Relaxed structures from a DFT study of these cases:
- In on Si's site with added H near the interface of SiO2 on Si(001)
- In on Si's site near the interface of SiO2 on Si(001)

They can include metastable forms and reference structures, such as a clean host or a free molecule. Learned potentials proposed many of the starting structures, and made any amorphous part.

A periodic cell (H7InO86Si165, charge -1, net moment 1 μB), relaxed in r2SCAN:
259
Lattice="12.1738 0 0 0 12.1738 0 -0.3008 0.1299 29.8115" pbc="T T T"
O 5.981 6.067 0.084
Si 9.367 11.246 0.109
O 3.815 1.39 0.188
Si 2.467 8.947 0.402
Si 2.267 0.923 0.534
O 10.428 10.086 0.467
Si 4.494 5.553 0.636
Si 11.739 7.675 0.623
Si 7.122 10.566 0.623
Si 5.29 1.921 0.688
Si 11.916 3.906 0.72
Si 7.465 6.615 0.666
Si 9.567 3.284 0.878
O 9.892 0.309 0.994
Si 2.328 10.982 1.67
Si 3.527 7.34 1.819
Si 6.118 0.082 1.913
Si 1.127 2.436 1.939
Si 7.208 8.587 1.921
Si 10.919 9.427 1.915
Si 8.424 4.966 2.024
Si 12.115 5.865 1.969
Si 4.83 3.735 2.061
Si 9.67 1.397 2.204
Si 4.177 11.562 3.134
Si 1.772 6.64 3.25
Si 5.333 8.01 3.233
Si 0.522 10.416 3.154
Si 2.928 3.14 3.305
Si 9.047 9.089 3.315
Si 7.814 0.691 3.418
Si 11.591 1.783 3.434
Si 6.653 4.288 3.397
Si 10.261 5.553 3.373
Si 1.134 8.549 4.534
Si 3.554 1.221 4.553
Si 6.002 6.18 4.634
Si 4.756 9.807 4.62
Si 8.446 10.958 4.649
Si 10.893 3.677 4.678
Si 2.376 4.918 4.715
Si 9.662 7.343 4.746
Si -0.04 12.111 4.71
Si 7.217 2.486 4.773
Si 1.788 0.611 6.009
Si 5.343 1.844 6.005
Si 0.533 4.304 6.04
Si 4.212 5.53 6.033
Si 7.811 6.735 6.048
Si 11.531 7.971 6.01
Si 2.938 9.155 5.968
Si 6.598 10.376 5.996
Si 10.266 11.549 6.026
Si 9.081 3.069 6.06
Si 6.002 0.038 7.358
Si 9.672 1.217 7.375
Si 1.154 2.455 7.362
Si 4.786 3.679 7.375
Si 8.449 4.899 7.391
Si -0.063 6.134 7.38
Si 3.577 7.354 7.37
Si 7.206 8.566 7.385
Si 10.888 9.757 7.407
Si 2.368 10.969 7.37
Si 7.832 0.646 8.729
Si 11.495 1.836 8.716
Si 2.962 3.086 8.74
Si 6.627 4.265 8.736
Si 10.281 5.516 8.736
Si 1.761 6.721 8.738
Si 9.038 9.152 8.747
Si 4.189 11.598 8.72
Si 5.401 7.94 8.754
Si 0.542 10.394 8.751
Si -0.061 0.054 10.115
Si 3.567 1.251 10.092
Si 7.243 2.463 10.122
Si 10.891 3.661 10.07
Si 2.371 4.903 10.123
Si 6.021 6.083 10.105
Si 9.629 7.313 10.102
Si 1.134 8.543 10.082
Si 4.812 9.797 10.08
Si 8.449 11.002 10.089
Si 5.39 1.854 11.449
Si 0.536 4.238 11.444
Si 11.463 7.931 11.416
Si 2.979 9.175 11.391
Si 10.268 11.635 11.449
Si 1.756 0.667 11.494
Si 9.075 3.11 11.475
Si 4.21 5.499 11.49
Si 7.83 6.679 11.507
Si 6.63 10.4 11.454
Si 12.006 6.058 12.71
Si 3.718 7.438 12.745
Si 10.84 9.767 12.75
Si 9.695 1.302 12.832
Si 7.251 8.567 12.789
Si 2.357 10.957 12.767
Si 6.007 12.224 12.817
Si 1.183 2.481 12.921
Si 4.796 3.643 12.858
Si 8.435 4.869 12.94
In 1.912 6.365 14.106
Si 9.03 9.222 14.134
Si 0.487 10.36 14.068
Si 4.173 11.506 14.129
Si 7.827 0.765 14.155
Si 10.337 5.523 14.216
Si 5.461 7.989 14.169
Si 11.5 1.89 14.258
Si 3.076 2.945 14.323
Si 6.571 4.215 14.282
H 0.811 7.386 15.408
Si 8.358 11.087 15.427
Si 6 6.154 15.492
Si 9.746 7.445 15.482
Si -0.109 12.125 15.477
Si 3.625 1.044 15.614
Si 4.79 9.753 15.564
Si 10.959 3.727 15.659
Si 7.165 2.397 15.759
Si 2.644 4.674 15.846
Si 0.887 8.84 15.803
Si 7.959 6.591 16.657
Si 1.809 0.11 16.829
Si 6.444 10.925 16.792
Si 10.203 11.5 16.777
Si 8.918 3.559 16.896
Si 2.864 9.385 16.888
Si 5.551 1.045 17.012
Si 0.697 4.314 17.021
Si 4.447 5.517 17.127
Si 11.099 8.608 17.069
O 8.331 5.074 17.153
O 2.426 10.873 17.422
O 10.471 10.044 17.511
O 0.389 5.817 17.606
H 9.959 0.334 17.844
H 5.12 4.435 17.91
O 7.83 7.603 17.938
O 1.259 0.823 18.19
O 3.088 8.398 18.19
O 6.911 10.159 18.188
O 9.248 3.099 18.442
O 0.928 3.405 18.374
O 11.287 7.867 18.509
Si 4.178 7.291 18.69
Si 7.042 8.679 18.836
Si 11.712 6.356 18.867
O 10.392 5.456 19.032
O 5.543 8.106 19.032
Si 1.564 2.111 19.1
Si 4.598 1.369 19.204
O 3.183 2.217 19.256
Si 9.687 4.131 19.618
O 4.327 12.045 19.818
O 5.611 2.158 20.203
O 0.451 6.329 20.185
O 3.721 6.715 20.166
O 7.86 8.81 20.223
O 0.8 1.915 20.518
O 10.77 3.391 20.528
O 8.411 4.618 20.458
H 2.145 10.995 20.588
O 6.075 5.716 20.814
O 7.995 1.473 21.075
H 2.43 7.942 21.121
O 8.71 11.148 21.141
Si 3.47 11.393 21.054
O 10.587 0.857 21.169
Si 11.543 2.174 21.222
Si 4.713 6.352 21.414
Si 6.547 2.034 21.515
Si 7.277 4.919 21.54
Si 8.135 9.694 21.546
Si 9.098 0.444 21.661
Si 0.559 6.926 21.676
O 4.229 10.104 21.676
O 1.746 8.014 21.797
O 6.731 3.515 22.144
O 11.34 7.64 22.064
O 3.34 0.344 22.217
O 5.073 7.698 22.221
O 4.008 5.239 22.346
O 6.737 9.81 22.338
O 9.219 9.037 22.528
O 5.859 1.068 22.632
O 0.782 5.651 22.649
Si 5.244 9.26 22.595
O 11.778 2.635 22.756
O 7.786 5.844 22.771
Si 4.336 1.128 23.211
O 3.9 2.679 23.179
O 9.974 4.568 23.211
Si 10.411 8.232 23.23
O 9.005 0.546 23.277
Si 3.878 4.223 23.599
Si 10.997 3.506 23.874
Si 8.962 5.651 23.867
O 9.754 7.035 24.112
Si 1.076 5.296 24.189
O 11.308 9.147 24.228
O 4.977 9.434 24.193
O 2.455 4.488 24.307
O 11.286 0.235 24.459
Si 9.836 0.934 24.598
O 4.25 0.443 24.683
O 5.046 4.5 24.693
O 10.087 2.522 24.771
O -0.095 4.321 24.758
O 1.139 6.666 25.027
O 1.694 11.993 24.955
O 4.81 7.047 25.121
O 8.387 5.111 25.266
Si 5.436 8.503 25.444
O 7.064 8.489 25.586
Si 0.218 12.162 25.601
Si 11.183 9.38 25.837
Si 3.085 12.271 25.756
O 9.054 0.436 25.895
Si 4.947 5.62 25.862
O 9.588 9.429 26.081
O -0.243 10.756 26.3
Si 1.119 7.375 26.479
O 2.265 8.518 26.494
O 0.314 1.326 26.551
O 11.866 8.137 26.639
Si 8.073 9.257 26.607
O 2.909 1.392 26.721
Si 7.748 5.068 26.744
O 3.31 10.998 26.72
O 3.672 5.265 26.765
O 6.283 5.748 26.751
O 7.448 10.741 26.804
O 4.822 8.968 26.872
O 7.447 3.543 27.166
Si 8.268 12.084 27.182
Si 3.327 9.473 27.252
Si 1.558 1.928 27.451
O 1.755 3.549 27.601
O 1.379 6.205 27.587
O 7.258 1.026 27.748
Si 2.475 5.007 27.812
O 8.736 5.861 27.756
O 8.173 8.455 28.002
Si 7.277 2.51 28.393
O 9.319 11.717 28.35
Si 8.743 7.143 28.788
O 3.026 9.377 28.837
O 1.269 1.207 28.871
H -0.159 4.272 29.12
O 5.884 2.612 29.223
H 6.044 10.485 29.183
O 8.558 2.793 29.328
O 3.16 5.154 29.271
O 10.275 7.421 29.305
O 0.675 8.454 29.791

A periodic cell (H7InO86Si165, charge -1, net moment 1 μB), relaxed in r2SCAN:
259
Lattice="12.1738 0 0 0 12.1738 0 -0.3008 0.1299 29.8115" pbc="T T T"
O 5.979 6.072 0.083
Si 9.366 11.25 0.111
O 3.812 1.395 0.188
Si 2.465 8.951 0.401
Si 2.264 0.926 0.533
O 10.424 10.087 0.465
Si 4.492 5.557 0.633
Si 11.737 7.677 0.621
Si 7.12 10.572 0.624
Si 5.288 1.927 0.687
Si 11.913 3.909 0.717
Si 7.464 6.62 0.664
Si 9.564 3.287 0.877
O 9.895 0.309 0.998
Si 2.326 10.986 1.67
Si 3.526 7.344 1.817
Si 6.117 0.088 1.912
Si 1.125 2.44 1.938
Si 7.207 8.592 1.919
Si 10.917 9.43 1.913
Si 8.424 4.971 2.021
Si 12.114 5.868 1.967
Si 4.828 3.741 2.06
Si 9.669 1.402 2.204
Si 4.176 11.567 3.133
Si 1.77 6.645 3.248
Si 5.332 8.015 3.231
Si 0.519 10.421 3.151
Si 2.925 3.146 3.303
Si 9.046 9.094 3.314
Si 7.812 0.697 3.417
Si 11.588 1.791 3.435
Si 6.653 4.295 3.394
Si 10.26 5.558 3.371
Si 1.131 8.554 4.531
Si 3.553 1.228 4.551
Si 6.002 6.186 4.633
Si 4.756 9.812 4.617
Si 8.446 10.965 4.649
Si 10.889 3.685 4.68
Si 2.374 4.923 4.713
Si 9.662 7.348 4.744
Si -0.043 12.116 4.707
Si 7.218 2.495 4.77
Si 1.785 0.617 6.004
Si 5.344 1.854 5.999
Si 0.532 4.31 6.038
Si 4.211 5.536 6.03
Si 7.812 6.739 6.046
Si 11.53 7.976 6.008
Si 2.936 9.162 5.963
Si 6.598 10.379 5.994
Si 10.265 11.557 6.027
Si 9.077 3.077 6.064
Si 6.008 0.048 7.346
Si 9.674 1.226 7.376
Si 1.151 2.458 7.358
Si 4.786 3.686 7.371
Si 8.445 4.908 7.398
Si -0.066 6.14 7.378
Si 3.577 7.361 7.364
Si 7.211 8.57 7.383
Si 10.887 9.762 7.405
Si 2.366 10.975 7.364
Si 7.832 0.65 8.726
Si 11.496 1.846 8.721
Si 2.962 3.086 8.733
Si 6.619 4.274 8.741
Si 10.282 5.523 8.741
Si 1.76 6.731 8.732
Si 5.401 7.946 8.746
Si 9.04 9.156 8.75
Si 0.54 10.401 8.748
Si 4.192 11.617 8.701
Si -0.06 0.059 10.115
Si 3.567 1.257 10.09
Si 7.242 2.466 10.118
Si 10.896 3.672 10.081
Si 2.356 4.902 10.107
Si 6.011 6.097 10.115
Si 9.638 7.32 10.109
Si 1.133 8.55 10.079
Si 4.833 9.822 10.05
Si 8.456 11.01 10.091
Si 2.995 9.221 11.346
Si 5.394 1.852 11.446
Si 11.47 7.941 11.432
Si 1.758 0.668 11.492
Si 9.072 3.106 11.471
Si 0.546 4.244 11.453
Si 4.191 5.463 11.483
Si 7.83 6.68 11.507
Si 6.635 10.409 11.451
Si 10.276 11.635 11.455
Si 3.82 7.469 12.639
Si 12.012 6.058 12.713
Si 9.697 1.304 12.832
Si 7.258 8.572 12.783
Si 10.863 9.779 12.767
Si 2.356 10.962 12.772
Si 6.011 12.228 12.822
Si 1.179 2.48 12.918
Si 4.796 3.631 12.863
Si 8.416 4.855 12.932
H 2.628 7.406 13.547
Si 9.037 9.222 14.132
Si 0.509 10.356 14.101
Si 4.174 11.517 14.13
Si 7.834 0.763 14.16
Si 10.314 5.512 14.194
Si 5.478 8.003 14.184
Si 11.499 1.895 14.258
Si 3.068 2.951 14.311
Si 6.562 4.212 14.286
In 1.374 6.489 14.674
Si 8.37 11.085 15.432
Si 5.995 6.153 15.496
Si 9.747 7.433 15.467
Si -0.093 12.139 15.467
Si 3.621 1.059 15.614
Si 4.775 9.763 15.571
Si 10.958 3.726 15.657
Si 0.959 8.741 15.738
Si 7.167 2.397 15.763
Si 2.646 4.649 15.855
Si 7.963 6.595 16.654
Si 1.811 0.119 16.837
Si 6.448 10.924 16.785
Si 10.238 11.477 16.766
Si 8.92 3.563 16.897
Si 2.834 9.412 16.895
Si 5.551 1.045 17.009
Si 0.707 4.26 17.049
Si 11.176 8.57 17.002
Si 4.432 5.531 17.128
O 8.331 5.077 17.154
O 10.545 10.009 17.446
O 2.468 10.912 17.449
O 0.404 5.772 17.616
H 9.988 0.279 17.861
H 5.117 4.452 17.906
O 7.829 7.608 17.931
O 1.241 0.82 18.196
O 3.08 8.424 18.2
O 6.91 10.162 18.184
O 9.254 3.102 18.441
O 0.916 3.386 18.422
O 11.322 7.847 18.462
Si 4.165 7.311 18.688
Si 7.04 8.681 18.831
Si 11.726 6.345 18.862
O 10.399 5.455 19.044
O 5.542 8.107 19.025
Si 1.562 2.086 19.127
Si 4.605 1.359 19.208
O 3.181 2.19 19.271
Si 9.694 4.127 19.622
O 4.352 12.035 19.829
O 5.614 2.16 20.201
O 0.459 6.337 20.184
O 3.719 6.722 20.163
O 7.855 8.812 20.22
O 0.803 1.887 20.548
O 10.775 3.378 20.53
O 8.415 4.613 20.461
H 2.151 11.002 20.575
O 6.075 5.715 20.81
O 7.995 1.475 21.078
H 2.425 7.958 21.133
O 8.701 11.148 21.145
Si 3.475 11.388 21.052
O 10.584 0.848 21.183
Si 11.541 2.163 21.235
Si 4.711 6.351 21.408
Si 6.546 2.037 21.516
Si 7.277 4.919 21.538
Si 8.128 9.692 21.545
Si 9.091 0.442 21.668
Si 0.556 6.929 21.677
O 4.218 10.092 21.679
O 1.744 8.014 21.813
O 6.729 3.518 22.145
O 11.335 7.642 22.059
O 3.342 0.338 22.216
O 5.073 7.691 22.224
O 4.005 5.235 22.337
O 6.731 9.808 22.337
O 9.212 9.034 22.527
O 5.858 1.071 22.633
Si 5.239 9.254 22.596
O 0.771 5.652 22.65
O 11.773 2.633 22.767
O 7.785 5.846 22.768
Si 4.335 1.128 23.209
O 3.894 2.677 23.176
O 9.97 4.568 23.213
Si 10.408 8.233 23.226
O 8.994 0.548 23.284
Si 3.873 4.223 23.593
Si 10.993 3.508 23.881
Si 8.959 5.653 23.865
O 9.753 7.035 24.111
Si 1.071 5.296 24.189
O 11.303 9.148 24.225
O 4.973 9.432 24.194
O 2.451 4.488 24.301
O 11.279 0.237 24.461
Si 9.83 0.937 24.602
O 4.247 0.445 24.683
O 5.041 4.501 24.688
O 10.081 2.524 24.778
O -0.099 4.324 24.763
O 1.139 6.666 25.027
O 1.69 11.996 24.954
O 4.806 7.047 25.125
O 8.382 5.115 25.265
Si 5.432 8.503 25.445
O 7.06 8.489 25.588
Si 0.213 12.163 25.6
Si 11.18 9.381 25.833
Si 3.081 12.273 25.754
O 9.05 0.439 25.9
Si 4.942 5.618 25.86
O 9.585 9.431 26.079
O -0.246 10.756 26.299
Si 1.116 7.376 26.478
O 2.261 8.519 26.495
O 0.31 1.326 26.552
O 11.863 8.138 26.636
Si 8.07 9.259 26.606
O 2.905 1.393 26.721
Si 7.744 5.068 26.742
O 3.306 11 26.718
O 3.667 5.261 26.762
O 6.276 5.744 26.751
O 7.445 10.742 26.806
O 4.819 8.97 26.873
O 7.448 3.542 27.165
Si 8.262 12.086 27.185
Si 3.324 9.476 27.251
Si 1.554 1.929 27.451
O 1.75 3.55 27.604
O 1.375 6.206 27.587
O 7.252 1.026 27.752
Si 2.471 5.008 27.811
O 8.731 5.862 27.756
O 8.172 8.458 28.002
Si 7.274 2.511 28.392
O 9.316 11.722 28.353
Si 8.741 7.146 28.786
O 3.024 9.382 28.837
O 1.266 1.207 28.872
H -0.161 4.276 29.118
O 5.88 2.618 29.223
H 6.044 10.491 29.183
O 8.554 2.793 29.329
O 3.158 5.157 29.27
O 10.273 7.422 29.304
O 0.673 8.458 29.791

A periodic cell (H7InO86Si165, charge -2), relaxed in r2SCAN:
259
Lattice="12.1738 0 0 0 12.1738 0 -0.3008 0.1299 29.8115" pbc="T T T"
O 5.969 6.065 0.092
Si 9.361 11.248 0.109
O 3.81 1.389 0.196
Si 2.465 8.945 0.404
Si 2.261 0.922 0.534
O 10.425 10.092 0.47
Si 4.483 5.549 0.643
Si 11.732 7.678 0.633
Si 7.116 10.565 0.624
Si 5.287 1.92 0.695
Si 11.91 3.911 0.721
Si 7.456 6.614 0.669
Si 9.562 3.285 0.889
O 9.879 0.311 0.998
Si 2.322 10.981 1.673
Si 3.519 7.338 1.825
Si 6.113 0.079 1.918
Si 1.118 2.436 1.939
Si 7.201 8.585 1.925
Si 10.911 9.434 1.92
Si 8.414 4.966 2.028
Si 12.105 5.867 1.977
Si 4.823 3.733 2.068
Si 9.664 1.396 2.213
Si 4.17 11.562 3.14
Si 5.325 8.011 3.241
Si 0.516 10.418 3.161
Si 2.917 3.142 3.311
Si 1.764 6.641 3.26
Si 9.039 9.09 3.32
Si 7.805 0.69 3.426
Si 11.585 1.782 3.438
Si 6.645 4.286 3.405
Si 10.249 5.556 3.381
Si 1.123 8.55 4.543
Si 3.542 1.222 4.558
Si 5.991 6.179 4.64
Si 4.742 9.808 4.623
Si 10.88 3.677 4.684
Si 2.365 4.917 4.722
Si 8.436 10.957 4.657
Si 12.124 12.111 4.717
Si 7.205 2.485 4.78
Si 9.652 7.345 4.755
Si 1.777 0.612 6.016
Si 5.329 1.845 6.011
Si 0.519 4.306 6.045
Si 4.2 5.532 6.042
Si 11.52 7.971 6.019
Si 2.925 9.159 5.975
Si 6.584 10.377 5.999
Si 10.255 11.548 6.032
Si 9.069 3.07 6.067
Si 7.799 6.74 6.053
Si 5.981 0.035 7.366
Si 9.66 1.217 7.379
Si 1.138 2.456 7.369
Si 4.773 3.679 7.385
Si 8.437 4.903 7.398
Si -0.075 6.134 7.391
Si 3.56 7.355 7.383
Si 7.186 8.567 7.393
Si 10.875 9.758 7.415
Si 2.352 10.971 7.383
Si 7.815 0.647 8.727
Si 11.479 1.838 8.724
Si 2.947 3.09 8.749
Si 6.613 4.276 8.743
Si 10.268 5.52 8.747
Si 9.02 9.154 8.747
Si 4.173 11.592 8.737
Si 1.746 6.724 8.755
Si 5.381 7.945 8.769
Si 0.527 10.392 8.764
Si -0.076 0.056 10.122
Si 3.55 1.254 10.098
Si 7.231 2.469 10.114
Si 10.882 3.663 10.084
Si 2.359 4.903 10.133
Si 5.986 6.085 10.119
Si 9.614 7.321 10.105
Si 1.123 8.548 10.102
Si 4.781 9.79 10.102
Si 8.43 11.006 10.088
Si 5.383 1.867 11.443
Si 11.442 7.931 11.426
Si 2.965 9.147 11.434
Si 1.741 0.661 11.504
Si 9.054 3.109 11.481
Si 0.526 4.249 11.456
Si 4.178 5.513 11.519
Si 7.81 6.684 11.499
Si 6.614 10.401 11.453
Si 10.25 11.631 11.453
Si 12.016 6.067 12.71
Si 5.995 0.064 12.806
Si 9.683 1.3 12.837
Si 3.609 7.385 12.819
Si 7.218 8.561 12.786
Si 10.846 9.779 12.761
Si 2.333 10.954 12.786
Si 1.174 2.486 12.922
Si 4.767 3.64 12.866
Si 8.394 4.867 12.937
Si 9.011 9.218 14.114
Si 0.476 10.363 14.112
Si 4.174 11.532 14.116
Si 7.815 0.762 14.156
Si 10.307 5.531 14.168
Si 5.415 8.007 14.154
Si 11.49 1.899 14.255
Si 3.048 2.964 14.338
Si 6.528 4.238 14.295
In 1.686 6.665 14.348
Si 8.366 11.083 15.429
Si 5.937 6.183 15.506
Si 9.718 7.43 15.451
Si 4.772 9.789 15.537
Si -0.084 12.152 15.477
Si 3.599 1.042 15.617
Si 10.933 3.748 15.622
Si 0.942 8.687 15.665
Si 7.144 2.409 15.75
Si 2.587 4.75 15.766
H 3.391 7.67 16.307
Si 7.923 6.597 16.63
Si 10.246 11.466 16.749
Si 2.893 9.139 16.838
Si 6.434 10.916 16.758
Si 1.848 12.151 16.846
Si 8.905 3.575 16.873
Si 11.187 8.55 16.948
Si 5.543 1.04 16.991
Si 0.7 4.259 16.975
O 8.314 5.084 17.137
Si 4.328 5.626 17.121
O 2.46 10.74 17.333
O 10.553 9.99 17.406
O 0.404 5.721 17.648
H 9.978 0.249 17.859
H 4.972 4.47 17.851
O 7.805 7.608 17.914
O 1.327 0.671 18.242
O 6.867 10.146 18.168
O 0.903 3.258 18.267
O 9.247 3.115 18.421
O 11.332 7.839 18.421
O 3.074 8.538 18.419
Si 11.717 6.343 18.849
Si 4.122 7.344 18.75
Si 7.017 8.671 18.824
Si 1.571 2.026 19.06
O 10.37 5.484 19.056
O 5.549 8.072 19.104
Si 4.605 1.363 19.187
O 3.182 2.193 19.252
Si 9.685 4.137 19.602
O 4.358 12.042 19.828
O 5.608 2.159 20.203
O 0.439 6.337 20.185
O 3.704 6.707 20.229
O 7.87 8.82 20.198
O 0.8 1.896 20.492
O 10.774 3.387 20.505
O 8.412 4.588 20.474
H 2.16 10.979 20.574
O 6.079 5.703 20.832
Si 3.484 11.375 21.036
O 7.992 1.467 21.075
H 2.405 7.996 21.12
O 8.716 11.145 21.146
O 10.586 0.855 21.168
Si 11.549 2.17 21.191
Si 4.72 6.344 21.434
Si 6.541 2.026 21.508
Si 7.276 4.899 21.546
Si 8.14 9.685 21.526
Si 9.098 0.442 21.654
Si 0.568 6.92 21.671
O 4.24 10.092 21.684
O 1.733 8.028 21.811
O 11.341 7.599 22.095
O 3.342 0.32 22.216
O 6.729 3.498 22.16
O 5.096 7.678 22.263
O 6.753 9.796 22.343
O 4.039 5.223 22.383
O 9.227 9.025 22.511
O 5.86 1.055 22.631
O 0.823 5.641 22.64
Si 5.258 9.248 22.595
O 11.785 2.633 22.731
O 7.786 5.822 22.785
Si 4.337 1.106 23.204
O 3.898 2.657 23.21
O 9.994 4.579 23.215
Si 10.405 8.221 23.231
O 9.005 0.546 23.275
Si 3.896 4.204 23.621
Si 11.016 3.502 23.854
Si 8.967 5.645 23.871
O 9.733 7.041 24.131
Si 1.097 5.286 24.18
O 11.296 9.143 24.233
O 4.99 9.431 24.199
O 2.478 4.487 24.337
O 11.285 0.224 24.462
Si 9.84 0.936 24.589
O 4.255 0.421 24.683
O -0.072 4.305 24.745
O 5.059 4.474 24.728
O 10.105 2.521 24.759
O 1.137 6.656 25.026
O 1.694 11.983 24.958
O 4.813 7.036 25.136
O 8.402 5.097 25.276
Si 5.438 8.496 25.444
O 7.066 8.481 25.599
Si 0.218 12.152 25.6
Si 11.184 9.373 25.838
Si 3.088 12.259 25.751
O 9.058 0.449 25.896
Si 4.957 5.611 25.876
O 9.591 9.425 26.103
O -0.241 10.748 26.306
Si 1.119 7.364 26.473
O 2.267 8.506 26.496
O 0.315 1.317 26.552
O 11.869 8.131 26.641
Si 8.073 9.256 26.614
O 2.912 1.381 26.721
Si 7.758 5.066 26.748
O 3.305 10.991 26.726
O 3.688 5.262 26.794
O 6.294 5.749 26.764
O 7.452 10.743 26.805
O 4.823 8.962 26.876
O 7.455 3.543 27.181
Si 8.271 12.089 27.178
Si 3.327 9.464 27.251
Si 1.561 1.92 27.447
O 1.758 3.54 27.605
O 1.379 6.196 27.586
O 7.259 1.025 27.753
Si 2.475 5.001 27.817
O 8.743 5.862 27.765
O 8.165 8.46 28.015
Si 7.279 2.507 28.401
O 9.319 11.722 28.352
Si 8.737 7.145 28.793
O 3.023 9.369 28.839
O 1.269 1.202 28.871
H -0.171 4.281 29.12
O 5.884 2.609 29.232
H 6.038 10.483 29.185
O 8.557 2.785 29.342
O 3.141 5.147 29.287
O 10.267 7.425 29.317
O 0.669 8.454 29.804
